Relaxed structures from a DFT study of Ti at the Σ9 (221)[1-10] symmetric tilt grain boundary in fcc Cu

They can include metastable forms and reference structures, such as a clean host or a free molecule. Learned potentials proposed many of the starting structures, and made any amorphous part.

A periodic cell (Cu159Ti), relaxed in r2SCAN with the first 24 atoms held:
160
Lattice="5.0567 7.5851 0 -5.0567 7.5851 0 0 0 24.3459" pbc="T T T"
Cu 0 0.867 0.545
Cu -2.528 8.452 0.545
Cu 0 8.452 0.545
Cu 2.528 8.452 0.545
Cu -1.264 2.915 1.049
Cu 1.264 2.915 1.049
Cu -1.264 10.5 1.049
Cu 1.264 10.5 1.049
Cu -2.529 5.087 1.557
Cu 0 5.087 1.557
Cu 2.529 5.087 1.557
Cu 0 12.672 1.557
Cu -3.793 8.88 22.789
Cu -1.264 8.88 22.789
Cu 1.264 8.88 22.789
Cu 3.793 8.88 22.789
Cu -2.529 6.708 23.297
Cu 0 6.707 23.297
Cu 2.529 6.708 23.297
Cu 0 14.293 23.297
Cu -1.264 4.66 23.801
Cu 1.264 4.66 23.801
Cu -1.264 12.245 23.801
Cu 1.264 12.245 23.801
Cu -3.789 7.138 2.208
Cu -1.261 7.134 2.206
Cu 1.268 7.138 2.209
Cu 3.796 7.14 2.211
Cu -2.523 9.254 2.85
Cu 0.01 9.253 2.85
Cu 0.007 1.669 2.857
Cu 2.537 9.254 2.857
Cu -1.256 3.801 3.381
Cu 1.272 3.801 3.381
Cu -1.256 11.387 3.376
Cu 1.273 11.386 3.382
Cu -2.519 5.891 3.979
Cu 0.01 5.891 3.98
Cu 2.539 5.895 3.977
Cu 0.01 13.479 3.977
Cu -3.781 7.981 4.61
Cu -1.252 7.982 4.59
Cu 1.278 7.981 4.61
Cu 3.806 7.984 4.615
Cu 0.013 2.522 5.188
Cu -2.513 10.102 5.174
Cu 0.014 10.102 5.174
Cu 2.544 10.107 5.189
Cu -1.248 4.628 5.765
Cu 1.28 4.631 5.759
Cu -1.248 12.217 5.75
Cu 1.281 12.216 5.758
Cu -2.501 6.723 6.374
Cu 0.012 6.722 6.374
Cu 2.548 6.719 6.384
Cu 0.019 14.304 6.384
Cu -3.776 8.818 6.974
Cu -1.244 8.811 6.953
Cu 1.287 8.817 6.975
Cu 3.813 8.82 6.984
Cu 0.021 3.364 7.547
Cu -2.508 10.94 7.511
Cu 0.022 10.94 7.51
Cu 2.55 10.948 7.546
Cu 1.269 5.473 8.14
Cu -1.239 13.046 8.145
Cu 1.31 13.057 8.138
Cu -1.239 5.461 8.17
Cu -2.506 7.539 8.779
Cu 0.029 7.54 8.779
Cu 2.557 7.533 8.79
Cu 0.024 15.118 8.788
Cu -1.235 2.089 9.311
Cu 1.293 2.091 9.305
Cu -1.234 9.661 9.279
Cu 1.294 9.676 9.307
Cu 2.524 4.215 9.849
Cu 0.067 11.798 9.847
Cu -2.483 4.22 9.94
Cu 0.019 4.22 9.942
Cu -3.767 6.24 10.617
Cu 1.302 6.241 10.62
Cu 3.825 6.191 10.638
Cu -1.233 6.278 10.616
Cu 0.029 0.826 11.114
Cu -2.494 8.447 11.121
Cu 0.044 8.448 11.121
Cu 2.578 8.411 11.116
Cu -1.227 2.89 11.624
Cu 1.257 2.898 11.616
Cu 1.346 10.485 11.618
Ti -1.229 10.649 11.646
Cu -2.512 6.708 12.716
Cu 0.022 6.709 12.716
Cu 2.554 6.69 12.731
Cu 0.016 14.275 12.73
Cu -1.245 4.659 13.204
Cu 1.304 4.654 13.211
Cu 1.264 12.239 13.215
Cu -1.243 12.292 13.418
Cu 0.017 2.495 13.742
Cu 2.563 10.081 13.741
Cu -2.528 10.086 13.778
Cu 0.053 10.085 13.781
Cu -3.771 8.022 14.396
Cu -1.243 8.039 14.381
Cu 1.285 8.019 14.397
Cu 3.814 8.019 14.399
Cu -2.503 5.908 15.029
Cu 0.012 5.908 15.029
Cu 2.521 5.933 15.086
Cu 0.044 13.52 15.087
Cu -1.245 3.775 15.558
Cu 1.278 3.783 15.577
Cu -1.245 11.35 15.64
Cu 1.288 11.368 15.579
Cu 0.021 1.683 16.168
Cu -2.512 9.259 16.186
Cu 0.018 9.257 16.188
Cu 2.542 9.268 16.168
Cu -3.765 7.182 16.815
Cu -1.25 7.173 16.797
Cu 1.266 7.18 16.815
Cu 3.807 7.182 16.816
Cu -2.511 5.049 17.37
Cu 0.012 5.049 17.37
Cu 2.541 5.052 17.394
Cu 0.018 12.638 17.394
Cu -1.251 2.939 17.95
Cu 1.28 2.94 17.958
Cu -1.251 10.518 17.98
Cu 1.275 10.525 17.957
Cu 0.012 0.854 18.581
Cu -2.513 8.435 18.59
Cu 0.008 8.434 18.591
Cu 2.538 8.439 18.581
Cu -3.78 6.33 19.166
Cu -1.254 6.327 19.159
Cu 1.273 6.33 19.166
Cu 3.803 6.332 19.174
Cu -2.519 4.2 19.729
Cu 0.009 4.2 19.728
Cu 2.538 4.201 19.742
Cu 0.009 11.787 19.742
Cu -1.258 2.11 20.362
Cu 1.271 2.109 20.362
Cu -1.258 9.695 20.375
Cu 1.27 9.694 20.363
Cu 0.007 0.019 20.967
Cu -2.522 7.601 20.969
Cu 0.005 7.601 20.969
Cu 2.534 7.604 20.968
Cu -1.26 5.465 21.487
Cu 1.268 5.467 21.492
Cu -1.259 13.053 21.497
Cu 1.27 13.052 21.492
Cu 0.002 3.349 22.132
Cu -2.528 10.933 22.138
Cu 0.003 10.934 22.138
Cu 2.531 10.934 22.132

A slab (Cu159Ti), relaxed in r2SCAN with the first 24 atoms held:
160
Lattice="5.0567 7.5851 0 -5.0567 7.5851 0 0 0 36.21" pbc="T T F"
Cu -3.795 8.882 16.549
Cu -1.267 8.882 16.549
Cu 1.262 8.882 16.549
Cu 3.79 8.882 16.549
Cu -2.531 6.708 17.066
Cu -0.002 6.707 17.066
Cu 2.526 6.708 17.066
Cu -0.002 14.293 17.066
Cu -1.267 4.665 17.564
Cu 1.262 4.665 17.564
Cu -1.267 12.25 17.564
Cu 1.262 12.25 17.564
Cu -0.002 0.872 18.65
Cu -2.531 8.457 18.65
Cu -0.002 8.457 18.65
Cu 2.526 8.457 18.65
Cu -1.267 2.915 19.148
Cu 1.262 2.915 19.148
Cu -1.267 10.5 19.148
Cu 1.262 10.5 19.148
Cu -2.531 5.089 19.665
Cu -0.002 5.089 19.665
Cu 2.526 5.089 19.665
Cu -0.002 12.674 19.665
Cu -2.526 6.701 6.481
Cu 0.003 6.701 6.48
Cu 2.531 6.701 6.481
Cu 0.002 14.286 6.481
Cu -1.261 4.63 6.992
Cu 1.267 4.63 6.991
Cu -1.262 12.215 6.992
Cu 1.267 12.215 6.992
Cu 0.003 2.544 7.544
Cu -2.526 10.129 7.544
Cu 0.003 10.129 7.545
Cu 2.531 10.129 7.545
Cu -3.79 8.056 8.107
Cu -1.261 8.055 8.107
Cu 1.267 8.056 8.107
Cu 3.795 8.055 8.108
Cu -2.525 5.918 8.775
Cu 0.003 5.918 8.774
Cu 2.531 5.918 8.775
Cu 0.003 13.503 8.775
Cu -1.262 3.784 9.338
Cu 1.267 3.784 9.338
Cu -1.262 11.369 9.339
Cu 1.266 11.369 9.339
Cu 0.003 1.676 9.927
Cu -2.525 9.261 9.927
Cu 0.002 9.261 9.927
Cu 2.531 9.261 9.927
Cu -3.79 7.175 10.536
Cu -1.262 7.174 10.537
Cu 1.266 7.175 10.536
Cu 3.795 7.175 10.537
Cu -2.528 5.055 11.121
Cu 0.001 5.055 11.12
Cu 2.53 5.055 11.122
Cu 0 12.64 11.122
Cu -1.264 2.941 11.71
Cu 1.265 2.941 11.71
Cu -1.264 10.526 11.712
Cu 1.264 10.526 11.711
Cu 0 0.848 12.33
Cu -2.528 8.433 12.33
Cu 0 8.433 12.33
Cu 2.529 8.433 12.33
Cu -3.792 6.33 12.91
Cu -1.263 6.329 12.911
Cu 1.265 6.33 12.91
Cu 3.793 6.33 12.912
Cu -2.529 4.203 13.486
Cu 0 4.203 13.486
Cu 2.528 4.204 13.486
Cu 0 11.789 13.487
Cu -1.264 2.109 14.117
Cu 1.264 2.109 14.117
Cu -1.264 9.694 14.118
Cu 1.264 9.694 14.117
Cu 0 0.018 14.721
Cu -2.529 7.603 14.721
Cu -0.001 7.602 14.721
Cu 2.527 7.603 14.722
Cu -1.266 5.471 15.247
Cu 1.263 5.471 15.246
Cu -1.265 13.056 15.247
Cu 1.263 13.057 15.246
Cu -0.001 3.353 15.89
Cu -2.53 10.938 15.889
Cu -0.001 10.938 15.889
Cu 2.528 10.938 15.89
Cu -3.795 7.143 20.324
Cu -1.266 7.144 20.308
Cu 1.263 7.143 20.323
Cu 3.791 7.145 20.328
Cu -0.003 1.677 20.968
Cu -2.53 9.26 20.968
Cu -0.001 9.261 20.967
Cu 2.528 9.261 20.968
Cu -1.266 3.807 21.492
Cu 1.262 3.808 21.492
Cu -1.265 11.393 21.489
Cu 1.263 11.393 21.493
Cu -2.524 5.904 22.09
Cu -0.005 5.903 22.09
Cu 2.529 5.9 22.097
Cu -0.002 13.485 22.097
Cu -3.793 7.995 22.73
Cu -1.265 7.989 22.719
Cu 1.264 7.994 22.73
Cu 3.792 7.994 22.735
Cu 0.001 2.533 23.306
Cu -2.528 10.12 23.301
Cu 0 10.121 23.301
Cu 2.528 10.118 23.306
Cu -1.264 4.639 23.88
Cu 1.257 4.644 23.873
Cu -1.264 12.225 23.881
Cu 1.272 12.23 23.873
Cu -2.53 6.728 24.503
Cu 0.003 6.728 24.502
Cu 2.528 6.729 24.506
Cu 0 14.315 24.506
Cu -3.788 8.845 25.099
Cu -1.263 8.832 25.088
Cu 1.261 8.845 25.099
Cu 3.793 8.843 25.1
Cu -0.003 3.388 25.673
Cu -2.53 10.965 25.669
Cu 0.006 10.965 25.669
Cu 2.536 10.973 25.673
Cu -1.262 5.473 26.284
Cu 1.272 5.455 26.284
Cu -1.262 13.044 26.295
Cu 1.26 13.04 26.283
Cu -2.545 7.557 26.892
Cu 0.02 7.557 26.891
Cu 2.536 7.566 26.883
Cu -0.005 15.152 26.884
Cu -1.262 2.13 27.436
Cu 1.233 2.121 27.433
Cu 1.3 9.705 27.433
Ti -1.262 9.704 27.579
Cu -2.52 4.278 28.111
Cu -0.004 4.279 28.111
Cu 2.518 4.303 28.133
Cu 0.015 11.889 28.133
Cu 3.795 6.347 28.697
Cu -3.788 6.357 28.68
Cu -1.263 6.351 28.679
Cu 1.264 6.357 28.68
Cu -0.012 0.84 29.231
Cu 2.542 8.425 29.231
Cu -2.534 8.398 29.353
Cu 0.007 8.398 29.354
Cu -1.263 2.92 29.731
Cu 1.271 2.904 29.714
Cu 1.26 10.489 29.714
Cu -1.262 10.542 29.864

A slab (Cu159Ti), relaxed in r2SCAN with the first 24 atoms held:
160
Lattice="5.0567 7.5851 0 -5.0567 7.5851 0 0 0 36.21" pbc="T T F"
Cu -3.795 8.882 16.549
Cu -1.267 8.882 16.549
Cu 1.262 8.882 16.549
Cu 3.79 8.882 16.549
Cu -2.531 6.708 17.066
Cu -0.002 6.707 17.066
Cu 2.526 6.708 17.066
Cu -0.002 14.293 17.066
Cu -1.267 4.665 17.564
Cu 1.262 4.665 17.564
Cu -1.267 12.25 17.564
Cu 1.262 12.25 17.564
Cu -0.002 0.872 18.65
Cu -2.531 8.457 18.65
Cu -0.002 8.457 18.65
Cu 2.526 8.457 18.65
Cu -1.267 2.915 19.148
Cu 1.262 2.915 19.148
Cu -1.267 10.5 19.148
Cu 1.262 10.5 19.148
Cu -2.531 5.089 19.665
Cu -0.002 5.089 19.665
Cu 2.526 5.089 19.665
Cu -0.002 12.674 19.665
Cu -2.526 6.702 6.481
Cu 0.003 6.702 6.481
Cu 2.531 6.702 6.482
Cu 0.003 14.287 6.482
Cu -1.261 4.63 6.991
Cu 1.267 4.63 6.992
Cu -1.262 12.215 6.992
Cu 1.267 12.215 6.991
Cu 0.003 2.544 7.545
Cu -2.526 10.129 7.544
Cu 0.003 10.129 7.545
Cu 2.531 10.13 7.544
Cu -3.79 8.056 8.108
Cu -1.261 8.056 8.107
Cu 1.267 8.056 8.108
Cu 3.796 8.056 8.108
Cu -2.525 5.918 8.774
Cu 0.003 5.918 8.775
Cu 2.531 5.919 8.775
Cu 0.003 13.504 8.775
Cu -1.262 3.784 9.338
Cu 1.267 3.784 9.339
Cu -1.262 11.369 9.338
Cu 1.266 11.37 9.338
Cu 0.003 1.676 9.928
Cu -2.526 9.261 9.927
Cu 0.002 9.261 9.928
Cu 2.531 9.262 9.928
Cu -3.79 7.175 10.537
Cu -1.263 7.175 10.537
Cu 1.266 7.175 10.537
Cu 3.795 7.175 10.537
Cu -2.528 5.055 11.121
Cu 0.001 5.055 11.122
Cu 2.529 5.055 11.121
Cu 0.001 12.64 11.122
Cu -1.264 2.941 11.711
Cu 1.265 2.941 11.711
Cu -1.264 10.526 11.711
Cu 1.264 10.526 11.711
Cu 0 0.848 12.331
Cu -2.528 8.434 12.33
Cu 0 8.433 12.33
Cu 2.529 8.434 12.33
Cu -3.791 6.33 12.911
Cu -1.263 6.33 12.911
Cu 1.265 6.33 12.911
Cu 3.793 6.33 12.911
Cu -2.528 4.203 13.485
Cu 0 4.204 13.487
Cu 2.529 4.203 13.487
Cu 0 11.789 13.487
Cu -1.264 2.109 14.117
Cu 1.264 2.109 14.117
Cu -1.264 9.694 14.117
Cu 1.264 9.694 14.117
Cu -0.001 0.017 14.722
Cu -2.529 7.603 14.721
Cu 0 7.602 14.722
Cu 2.528 7.603 14.72
Cu -1.266 5.471 15.246
Cu 1.264 5.471 15.247
Cu -1.266 13.057 15.247
Cu 1.263 13.056 15.246
Cu -0.001 3.353 15.89
Cu -2.53 10.938 15.889
Cu -0.001 10.938 15.89
Cu 2.527 10.937 15.889
Cu -3.794 7.144 20.326
Cu -1.266 7.144 20.325
Cu 1.263 7.146 20.328
Cu 3.791 7.146 20.327
Cu -0.002 1.677 20.969
Cu -2.53 9.262 20.966
Cu 0 9.263 20.969
Cu 2.527 9.263 20.969
Cu -1.267 3.811 21.495
Cu 1.265 3.814 21.489
Cu -1.267 11.398 21.488
Cu 1.266 11.396 21.494
Cu -2.529 5.903 22.101
Cu 0 5.904 22.102
Cu 2.528 5.899 22.093
Cu -0.001 13.489 22.102
Cu -3.794 7.995 22.731
Cu -1.264 7.995 22.731
Cu 1.265 7.998 22.733
Cu 3.791 7.998 22.733
Cu 0.007 2.544 23.295
Cu -2.527 10.124 23.3
Cu -0.004 10.129 23.294
Cu 2.53 10.125 23.31
Cu -1.264 4.644 23.889
Cu 1.262 4.64 23.882
Cu -1.259 12.225 23.881
Cu 1.265 12.228 23.889
Cu -2.528 6.735 24.509
Cu 0.004 6.74 24.517
Cu 2.531 6.721 24.505
Cu -0.001 14.325 24.517
Cu 1.265 8.847 25.098
Cu 3.797 8.847 25.097
Cu -3.787 8.857 25.091
Cu -1.266 8.856 25.091
Cu -0.008 3.373 25.671
Cu -2.527 10.977 25.674
Cu 0.011 10.957 25.671
Cu 2.531 10.968 25.692
Cu -1.27 5.469 26.296
Cu 1.242 5.451 26.294
Cu -1.238 13.037 26.295
Cu 1.273 13.054 26.296
Cu -5.024 7.579 26.894
Cu -2.526 7.59 26.876
Cu -0.028 7.58 26.894
Ti 2.531 7.549 27.019
Cu 1.271 2.149 27.44
Cu -1.265 9.735 27.439
Cu -1.251 2.17 27.467
Cu 1.257 9.755 27.467
Cu -2.526 4.285 28.132
Cu 0.003 4.294 28.117
Cu 2.53 4.295 28.11
Cu 0.002 11.879 28.117
Cu -3.778 6.354 28.688
Cu -1.275 6.354 28.688
Cu 1.253 6.318 28.83
Cu 3.806 6.317 28.831
Cu -0.011 0.861 29.223
Cu 0.014 8.447 29.223
Cu -2.527 8.45 29.221
Cu 2.53 8.436 29.394
Cu 1.266 2.932 29.738
Cu -1.263 10.518 29.738
Cu -1.255 2.96 29.758
Cu 1.259 10.546 29.758

A slab (Cu159Ti), relaxed in r2SCAN with the first 24 atoms held:
160
Lattice="5.0567 7.5851 0 -5.0567 7.5851 0 0 0 36.21" pbc="T T F"
Cu -3.795 8.882 16.549
Cu -1.267 8.882 16.549
Cu 1.262 8.882 16.549
Cu 3.79 8.882 16.549
Cu -2.531 6.708 17.066
Cu -0.002 6.707 17.066
Cu 2.526 6.708 17.066
Cu -0.002 14.293 17.066
Cu -1.267 4.665 17.564
Cu 1.262 4.665 17.564
Cu -1.267 12.25 17.564
Cu 1.262 12.25 17.564
Cu -0.002 0.872 18.65
Cu -2.531 8.457 18.65
Cu -0.002 8.457 18.65
Cu 2.526 8.457 18.65
Cu -1.267 2.915 19.148
Cu 1.262 2.915 19.148
Cu -1.267 10.5 19.148
Cu 1.262 10.5 19.148
Cu -2.531 5.089 19.665
Cu -0.002 5.089 19.665
Cu 2.526 5.089 19.665
Cu -0.002 12.674 19.665
Cu -2.526 6.702 6.481
Cu 0.002 6.701 6.481
Cu 2.531 6.701 6.481
Cu 0.002 14.286 6.481
Cu -1.262 4.63 6.992
Cu 1.267 4.63 6.991
Cu -1.262 12.215 6.991
Cu 1.266 12.215 6.992
Cu 0.003 2.544 7.545
Cu -2.526 10.129 7.545
Cu 0.003 10.129 7.545
Cu 2.531 10.129 7.545
Cu -3.79 8.055 8.108
Cu -1.262 8.055 8.108
Cu 1.267 8.056 8.107
Cu 3.795 8.056 8.107
Cu -2.526 5.918 8.775
Cu 0.003 5.918 8.774
Cu 2.531 5.918 8.775
Cu 0.003 13.503 8.775
Cu -1.262 3.784 9.338
Cu 1.266 3.784 9.338
Cu -1.262 11.369 9.338
Cu 1.266 11.369 9.339
Cu 0.003 1.676 9.928
Cu -2.526 9.261 9.927
Cu 0.002 9.261 9.928
Cu 2.531 9.261 9.927
Cu -3.791 7.175 10.537
Cu -1.262 7.175 10.537
Cu 1.266 7.175 10.537
Cu 3.795 7.175 10.537
Cu -2.528 5.055 11.122
Cu 0 5.055 11.121
Cu 2.529 5.055 11.121
Cu 0.001 12.64 11.121
Cu -1.264 2.94 11.711
Cu 1.265 2.941 11.711
Cu -1.264 10.526 11.711
Cu 1.265 10.526 11.711
Cu 0 0.848 12.331
Cu -2.528 8.433 12.33
Cu 0 8.433 12.331
Cu 2.529 8.433 12.329
Cu -3.791 6.33 12.912
Cu -1.264 6.33 12.912
Cu 1.265 6.33 12.911
Cu 3.793 6.33 12.911
Cu -2.528 4.203 13.487
Cu 0 4.203 13.486
Cu 2.528 4.203 13.486
Cu 0 11.789 13.486
Cu -1.265 2.109 14.117
Cu 1.264 2.109 14.117
Cu -1.264 9.694 14.117
Cu 1.265 9.694 14.117
Cu -0.001 0.017 14.722
Cu -2.529 7.604 14.722
Cu 0 7.602 14.722
Cu 2.528 7.603 14.72
Cu -1.266 5.471 15.247
Cu 1.263 5.471 15.246
Cu -1.265 13.056 15.247
Cu 1.263 13.056 15.247
Cu -0.001 3.353 15.888
Cu -2.529 10.938 15.89
Cu -0.001 10.938 15.889
Cu 2.527 10.938 15.89
Cu -3.795 7.144 20.324
Cu -1.265 7.144 20.324
Cu 1.263 7.145 20.323
Cu 3.791 7.145 20.323
Cu -0.003 1.677 20.969
Cu -2.531 9.265 20.955
Cu -0.001 9.262 20.968
Cu 2.526 9.264 20.969
Cu -1.267 3.81 21.495
Cu 1.261 3.808 21.493
Cu -1.265 11.394 21.493
Cu 1.262 11.395 21.496
Cu -2.53 5.899 22.099
Cu -0.001 5.902 22.099
Cu 2.527 5.899 22.093
Cu -0.002 13.487 22.1
Cu -3.788 7.999 22.72
Cu -1.27 7.999 22.72
Cu 1.265 7.997 22.728
Cu 3.79 7.998 22.729
Cu -0.002 2.537 23.309
Cu -2.529 10.121 23.291
Cu 0.001 10.123 23.31
Cu 2.528 10.124 23.309
Cu -1.265 4.639 23.891
Cu 1.26 4.637 23.882
Cu -1.264 12.223 23.882
Cu 1.262 12.224 23.892
Cu -2.529 6.734 24.508
Cu -0.01 6.742 24.49
Cu 2.527 6.733 24.494
Cu 0.008 14.328 24.491
Cu -3.793 8.846 25.085
Cu -1.267 8.847 25.085
Cu 1.264 8.845 25.099
Cu 3.79 8.846 25.099
Cu 0 3.384 25.698
Cu -2.529 10.953 25.676
Cu -0.001 10.97 25.699
Cu 2.527 10.965 25.687
Cu -1.267 5.472 26.292
Cu 1.251 5.473 26.267
Cu -1.25 13.057 26.268
Cu 1.27 13.057 26.293
Cu -2.529 7.581 26.885
Cu -0.001 7.569 26.867
Cu 2.528 7.562 26.885
Cu -0.001 15.155 26.868
Cu -1.273 2.116 27.45
Cu 1.24 2.102 27.449
Cu -1.242 9.687 27.449
Cu 1.271 9.701 27.45
Cu -2.529 4.265 28.109
Cu -0.025 4.271 28.15
Ti 2.528 4.257 28.165
Cu 0.024 11.856 28.151
Cu -3.788 6.348 28.686
Cu -1.271 6.349 28.685
Cu 1.237 6.378 28.695
Cu 3.817 6.377 28.697
Cu -0.002 0.849 29.229
Cu -2.53 8.444 29.232
Cu 0 8.435 29.228
Cu 2.528 8.42 29.258
Cu -1.279 2.906 29.749
Cu 1.277 10.491 29.75
Cu 1.242 2.885 29.844
Cu -1.244 10.469 29.844

A slab (Cu159Ti, net moment 1.1 μB), relaxed in r2SCAN with the first 24 atoms held:
160
Lattice="5.0567 7.5851 0 -5.0567 7.5851 0 0 0 36.21" pbc="T T F"
Cu -3.795 8.882 16.549
Cu -1.267 8.882 16.549
Cu 1.262 8.882 16.549
Cu 3.79 8.882 16.549
Cu -2.531 6.708 17.066
Cu -0.002 6.707 17.066
Cu 2.526 6.708 17.066
Cu -0.002 14.293 17.066
Cu -1.267 4.665 17.564
Cu 1.262 4.665 17.564
Cu -1.267 12.25 17.564
Cu 1.262 12.25 17.564
Cu -0.002 0.872 18.65
Cu -2.531 8.457 18.65
Cu -0.002 8.457 18.65
Cu 2.526 8.457 18.65
Cu -1.267 2.915 19.148
Cu 1.262 2.915 19.148
Cu -1.267 10.5 19.148
Cu 1.262 10.5 19.148
Cu -2.531 5.089 19.665
Cu -0.002 5.089 19.665
Cu 2.526 5.089 19.665
Cu -0.002 12.674 19.665
Cu -2.525 6.7 6.482
Cu 0.003 6.701 6.481
Cu 2.532 6.7 6.481
Cu 0.003 14.286 6.482
Cu -1.261 4.629 6.992
Cu 1.267 4.629 6.991
Cu -1.261 12.214 6.992
Cu 1.267 12.214 6.992
Cu 0.003 2.544 7.545
Cu -2.525 10.129 7.545
Cu 0.003 10.129 7.545
Cu 2.532 10.129 7.545
Cu -3.789 8.055 8.108
Cu -1.261 8.055 8.108
Cu 1.268 8.055 8.108
Cu 3.796 8.055 8.108
Cu -2.525 5.918 8.775
Cu 0.004 5.918 8.775
Cu 2.532 5.918 8.775
Cu 0.003 13.503 8.775
Cu -1.261 3.784 9.338
Cu 1.267 3.784 9.338
Cu -1.261 11.369 9.339
Cu 1.267 11.369 9.339
Cu 0.003 1.676 9.928
Cu -2.525 9.261 9.928
Cu 0.003 9.261 9.928
Cu 2.532 9.261 9.928
Cu -3.79 7.174 10.537
Cu -1.262 7.174 10.537
Cu 1.267 7.174 10.537
Cu 3.795 7.174 10.537
Cu -2.527 5.054 11.122
Cu 0.001 5.055 11.121
Cu 2.53 5.055 11.121
Cu 0.002 12.64 11.121
Cu -1.263 2.94 11.711
Cu 1.265 2.94 11.711
Cu -1.263 10.525 11.711
Cu 1.265 10.525 11.711
Cu 0.001 0.848 12.33
Cu -2.528 8.433 12.33
Cu 0.001 8.433 12.33
Cu 2.529 8.432 12.33
Cu -3.791 6.33 12.912
Cu -1.263 6.33 12.912
Cu 1.265 6.33 12.911
Cu 3.794 6.329 12.911
Cu -2.528 4.203 13.487
Cu 0 4.203 13.487
Cu 2.529 4.203 13.486
Cu 0.001 11.788 13.487
Cu -1.264 2.109 14.118
Cu 1.264 2.109 14.117
Cu -1.264 9.694 14.117
Cu 1.265 9.694 14.118
Cu -0.001 0.018 14.721
Cu -2.529 7.603 14.721
Cu 0 7.603 14.722
Cu 2.528 7.602 14.721
Cu -1.265 5.471 15.247
Cu 1.264 5.471 15.246
Cu -1.265 13.056 15.247
Cu 1.263 13.056 15.247
Cu -0.001 3.353 15.89
Cu -2.529 10.938 15.889
Cu -0.001 10.938 15.89
Cu 2.527 10.938 15.89
Cu -3.795 7.145 20.323
Cu -1.264 7.145 20.324
Cu 1.263 7.145 20.324
Cu 3.791 7.145 20.323
Cu -0.001 1.679 20.968
Cu -2.53 9.263 20.967
Cu -0.002 9.264 20.968
Cu 2.527 9.261 20.966
Cu -1.265 3.809 21.492
Cu 1.264 3.81 21.494
Cu -1.266 11.395 21.494
Cu 1.263 11.394 21.492
Cu -2.53 5.903 22.087
Cu 0.001 5.902 22.097
Cu 2.527 5.902 22.1
Cu -0.003 13.486 22.098
Cu -3.793 7.995 22.727
Cu -1.263 7.996 22.727
Cu 1.265 7.995 22.728
Cu 3.792 7.995 22.728
Cu 0.001 2.537 23.306
Cu -2.527 10.122 23.304
Cu 0.001 10.123 23.306
Cu 2.529 10.121 23.302
Cu -1.266 4.645 23.875
Cu 1.265 4.642 23.889
Cu -1.266 12.227 23.889
Cu 1.267 12.23 23.875
Cu -2.527 6.736 24.496
Cu 0.002 6.735 24.507
Cu 2.529 6.734 24.508
Cu 0 14.32 24.506
Cu -3.792 8.847 25.091
Cu -1.264 8.847 25.091
Cu 1.265 8.844 25.095
Cu 3.793 8.844 25.095
Cu -0.002 3.383 25.67
Cu -2.527 10.966 25.68
Cu 0.005 10.969 25.67
Cu 2.53 10.97 25.668
Cu -1.265 5.47 26.274
Cu 1.265 5.472 26.291
Cu -1.261 13.057 26.291
Cu 1.269 13.055 26.274
Cu -5.049 7.582 26.888
Cu -2.526 7.573 26.895
Cu -0.003 7.583 26.888
Cu 2.531 7.574 26.888
Cu -1.268 2.128 27.432
Cu 1.275 9.714 27.432
Cu 1.274 2.114 27.451
Cu -1.268 9.701 27.451
Cu 0.005 4.239 28.075
Cu -2.525 4.266 28.103
Cu 2.531 4.258 28.11
Cu 0.001 11.824 28.074
Cu -3.817 6.298 28.674
Cu -1.232 6.299 28.674
Cu 1.269 6.325 28.686
Cu 3.795 6.325 28.686
Cu -0.034 0.844 29.242
Cu 0.04 8.43 29.242
Cu 2.532 8.422 29.233
Ti -2.525 8.407 29.398
Cu -1.267 2.919 29.732
Cu 1.273 10.505 29.733
Cu 1.248 2.987 29.783
Cu -1.243 10.574 29.784
